Relaxed surfaces of CuGeAsTe (I212121)

Miller indices refer to the conventional cell with roughly a = 5.8 Å, b = 5.8 Å, c = 11.5 Å. A slab's termination, or an adsorbate's site, needn't be the most stable one. Unless it was free, the lattice is the bulk crystal's, which may come from another functional.

A (112) slab (8 As, 8 Cu, 8 Ge and 8 Te atoms), relaxed in r2SCAN+rVV10 with the first 16 atoms held:
32
Lattice="7.0664 0 0 -0.0079 8.1493 0 0 0 25.2625" pbc="T T F"
As 2.986 2.982 10.459
Te 6.497 5.135 10.487
Te 6.455 0.979 10.553
As 2.895 7.207 10.582
Ge 3.948 5.095 11.231
Cu 4.01 1.021 11.272
Cu 0.699 7.133 11.433
Ge 0.761 3.058 11.474
Te 4.152 1.065 13.816
As 0.633 7.061 13.788
As 0.55 3.137 13.911
Te 4.101 5.059 13.883
Ge 1.602 1.025 14.56
Cu 1.657 5.1 14.601
Cu 5.42 3.063 14.762
Ge 5.474 7.138 14.803
Te 1.796 5.087 7.046
Te 1.809 1.037 7.093
As 5.288 7.107 7.086
As 5.245 3.206 7.558
Ge 6.313 1.035 7.88
Cu 6.452 5.169 7.923
Cu 3.013 3.08 8.104
Ge 3.076 7.072 8.138
As 5.201 3.298 17.099
Te 1.725 1.109 17.219
Te 1.635 5.075 17.166
As 5.308 7.243 17.212
Cu 6.258 1.237 17.314
Cu 3.011 7.121 17.345
Ge 6.247 5.178 18.342
Ge 3.11 3.148 18.398

A (112) slab (16 As, 16 Cu, 16 Ge and 16 Te atoms), relaxed in r2SCAN+rVV10 with the first 22 atoms held:
64
Lattice="7.0664 0 0 -0.0159 16.2986 0 0 0 27.6175" pbc="T T F"
Te 4.152 1.065 12.842
As 0.633 7.061 12.814
Te 4.144 9.214 12.842
As 0.625 15.21 12.814
As 0.55 3.137 12.937
Te 4.101 5.059 12.908
As 0.542 11.286 12.937
Te 4.093 13.208 12.908
Ge 1.602 1.025 13.586
Cu 1.657 5.1 13.627
Ge 1.594 9.175 13.586
Cu 1.649 13.249 13.627
Cu 5.42 3.063 13.788
Ge 5.474 7.138 13.829
Cu 5.412 11.212 13.788
Ge 5.466 15.287 13.829
As 5.354 2.991 16.143
As 5.346 11.14 16.143
Te 1.756 0.989 16.238
Te 1.798 5.144 16.171
Te 1.748 9.138 16.238
Te 1.79 13.293 16.171
Ge 1.291 7.082 8.096
Cu 1.409 4.599 8.224
Te 6.558 9.227 9.2
Te 6.488 1.002 9.307
As 2.826 3.114 9.407
As 2.969 11.298 9.356
Te 6.505 13.25 9.436
Te 6.363 5.061 9.603
As 2.827 15.448 9.84
As 2.874 7.454 9.86
Cu 4.114 1.037 10.236
Ge 3.957 13.337 10.248
Ge 3.731 5.23 10.276
Cu 4.124 9.44 10.263
Ge 0.632 2.905 10.53
Cu 0.51 7.184 10.482
Ge 0.796 11.183 10.478
Cu 0.613 15.305 10.456
As 5.277 7.258 16.269
As 5.246 15.4 16.29
Ge 6.287 13.257 16.923
Cu 6.378 1.05 17.028
Ge 6.277 5.114 17.005
Ge 3.117 3.08 17.13
Ge 3.12 11.213 17.133
Cu 6.378 9.227 17.194
Cu 3.099 7.146 17.323
Cu 3.065 15.326 17.318
Cu 0.48 10.665 19.183
Ge 3.91 0.674 19.443
Ge 3.883 8.59 19.412
As 2.622 2.773 19.47
As 2.811 10.846 19.511
Te 6.452 12.964 19.534
Te 6.513 1.059 19.588
Cu 3.783 4.833 19.582
Te 6.239 5.097 19.588
As 2.436 6.782 19.622
Te 6.529 8.406 19.645
Cu 3.937 12.891 19.735
As 2.775 14.908 19.678
Ge 0.537 15.155 20.795

A (001) slab (12 As, 12 Cu, 12 Ge and 12 Te atoms), relaxed in r2SCAN+rVV10 with the first 22 atoms held:
48
Lattice="8.1493 0 0 -0.0138 8.1493 0 0 0 29.9973" pbc="T T F"
Te 5.048 3.015 11.321
Te 1.054 3.096 11.321
Te 0.966 7.09 11.321
Te 5.122 7.171 11.321
Cu 5.092 1.019 12.903
Cu 1.01 5.093 12.903
Ge 1.017 1.019 12.975
Ge 5.085 5.093 12.975
As 3.13 0.944 14.207
As 7.054 1.094 14.207
As 7.197 5.018 14.207
As 2.972 5.168 14.207
Ge 3.051 3.056 15.439
Ge 7.119 7.131 15.439
Cu 7.125 3.056 15.511
Cu 3.044 7.131 15.511
Te 0.973 3.015 17.094
Te 5.129 3.096 17.094
Te 5.041 7.09 17.094
Te 1.047 7.171 17.094
Cu 1.017 1.019 18.677
Cu 5.085 5.093 18.677
Ge 5.138 0.031 7.444
Ge 0.963 6.081 7.444
Cu 1.063 0.268 7.764
Cu 5.039 5.844 7.764
As 7.111 1.074 8.286
As 7.14 5.038 8.286
As 3.147 1.087 8.442
As 2.954 5.025 8.442
Cu 7.119 7.131 9.553
Cu 3.051 3.056 9.74
Ge 7.125 3.056 9.676
Ge 3.044 7.131 9.684
Ge 5.09 1.018 18.722
Ge 1.012 5.094 18.722
As 7.155 0.918 19.96
As 3.027 1.121 19.963
As 3.075 4.991 19.963
As 7.096 5.194 19.96
Ge 7.125 3.056 21.198
Ge 3.044 7.131 21.198
Cu 3.051 3.056 21.328
Cu 7.119 7.131 21.324
Te 1.034 2.45 22.837
Te 5.068 3.662 22.837
Te 5.102 6.525 22.835
Te 0.986 7.736 22.835

A (101) slab (6 As, 6 Cu, 6 Ge and 6 Te atoms), relaxed in r2SCAN+rVV10 with the first 10 atoms held:
24
Lattice="5.7575 0 0 -2.8788 6.4534 0 0 0 29.1264" pbc="T T F"
As 0 0.602 11.677
Cu -1.439 5.292 12.289
Te 2.936 3.232 12.872
Cu 4.318 1.172 13.455
As 0 5.862 14.067
Ge 1.439 4.068 14.901
Te -0.057 1.944 15.452
Ge -1.439 6.273 16.002
As 2.879 4.479 16.837
Cu 4.318 2.715 17.449
Te 2.396 5.762 7.347
Cu 1.422 0.629 8.005
Cu 3.843 4.167 8.645
As 2.922 2.02 8.96
Ge 4.406 0.198 9.677
Te -0.062 4.571 10.271
Ge 1.408 2.409 10.852
Te 2.912 0.574 17.966
Cu 1.564 5.14 18.665
As 0.263 3.253 19.178
Ge 1.383 1.271 20.041
Ge 3.877 3.549 20.07
Te 2.283 6.136 20.919
As 3.357 1.623 21.536

A (103) slab (16 As, 16 Cu, 16 Ge and 16 Te atoms), relaxed in r2SCAN+rVV10:
64
Lattice="5.7575 0 0 0 20.8009 0 0 0 27.0657" pbc="T T F"
Te 3.194 1.035 7.218
As 2.899 5.141 7.855
As 0.004 15.269 7.96
Ge 4.151 3.104 8.249
Te 2.978 9.411 8.606
Ge 0.627 12.963 8.588
Te 5.754 19.656 8.612
Cu 3.863 7.056 8.742
Cu 0.838 17.287 8.733
Cu 1.587 0.779 9.171
Cu 4.582 11.374 9.311
As 2.886 12.993 9.512
As 0.217 2.637 9.702
Ge 4.133 15.085 9.677
Ge 1.501 4.726 9.786
Te 0.077 6.9 10.283
Te 2.769 17.278 10.313
Ge 1.702 8.97 10.838
Ge 4.425 19.348 10.831
As 2.939 0.484 11.089
As 0.152 10.836 11.171
Cu 4.381 2.333 11.429
Cu 1.468 12.788 11.393
Te 3.036 4.442 11.936
Te 5.745 14.826 11.879
Cu 4.456 6.517 12.389
Cu 1.425 16.871 12.43
As 2.967 8.282 12.822
As 5.747 18.706 12.815
Ge 4.387 10.251 12.983
Ge 1.488 20.657 12.958
Te 2.867 12.424 13.51
Te 5.745 1.987 13.556
Ge 1.508 4.16 14.083
Ge 4.367 14.555 14.108
As 0.088 6.129 14.243
As 2.868 16.507 14.251
Cu 4.304 18.341 14.636
Cu 1.577 7.895 14.677
Te 0.157 9.97 15.129
Te 2.866 20.386 15.187
Cu 1.502 12.078 15.636
Cu 4.347 1.624 15.673
As 3.03 3.575 15.895
As 0.06 13.927 15.977
Ge 4.581 5.442 16.228
Ge 1.547 15.865 16.235
Te 2.956 7.512 16.783
Te 5.648 17.934 16.753
Ge 4.379 9.685 17.279
As 3.096 11.775 17.364
Ge 1.254 20.127 17.388
As 0.007 1.418 17.554
Cu 1.703 3.037 17.755
Cu 4.466 13.632 17.895
Cu 0.984 7.356 18.324
Cu 3.717 17.926 18.333
Ge 3.506 1.448 18.478
Te 0.1 5 18.46
Te 2.875 15.557 18.454
Ge 1.272 11.308 18.816
As 2.882 19.943 19.106
As 0.02 9.271 19.211
Te 0.316 13.377 19.848

A (012) slab (12 As, 12 Cu, 12 Ge and 12 Te atoms), relaxed in r2SCAN+rVV10:
48
Lattice="5.7673 0 0 0 16.3071 0 0 0 24.7502" pbc="T T F"
Ge 0.283 8.224 6.925
Te 4.202 13.999 6.908
Te 4.296 6.146 7.148
As 4.306 10.019 7.11
As 4.573 1.959 7.442
Cu 5.46 4.017 7.812
Ge 5.417 11.938 7.82
Cu 5.14 16.097 7.841
Cu 2.996 10.321 9.094
Ge 2.929 2.191 9.157
Cu 3.073 14.16 9.229
Te 1.478 16.189 9.249
As 1.583 12.245 9.28
As 1.417 4.132 9.36
Ge 2.96 6.067 9.402
Te 1.467 8.249 9.361
Cu 0.012 4.153 11.249
Ge 0.096 12.354 11.23
As 4.487 6.119 11.334
Te 4.374 10.139 11.257
As 4.245 14.223 11.3
Te 4.343 2.047 11.441
Cu 0.063 8.062 11.487
Ge 0.035 16.106 11.518
Ge 2.919 6.255 13.232
Te 1.46 4.006 13.309
Cu 2.947 14.299 13.264
As 1.361 8.138 13.45
As 1.603 16.242 13.416
Cu 2.896 1.901 13.501
Ge 2.979 10.006 13.52
Te 1.49 12.222 13.493
Ge 0.076 16.294 15.348
As 4.301 1.921 15.39
Te 4.351 14.112 15.389
Te 4.362 6.172 15.501
Cu 0.189 8.201 15.521
As 4.467 10.115 15.47
Ge 0.045 3.863 15.593
Cu 0.112 12.04 15.656
Cu 2.576 2.037 16.938
Cu 2.256 6.264 16.909
Ge 2.533 10.423 16.931
As 1.689 4.094 17.308
As 1.422 12.342 17.64
Te 1.413 16.215 17.602
Te 1.318 8.362 17.843
Ge 3.167 14.137 17.825
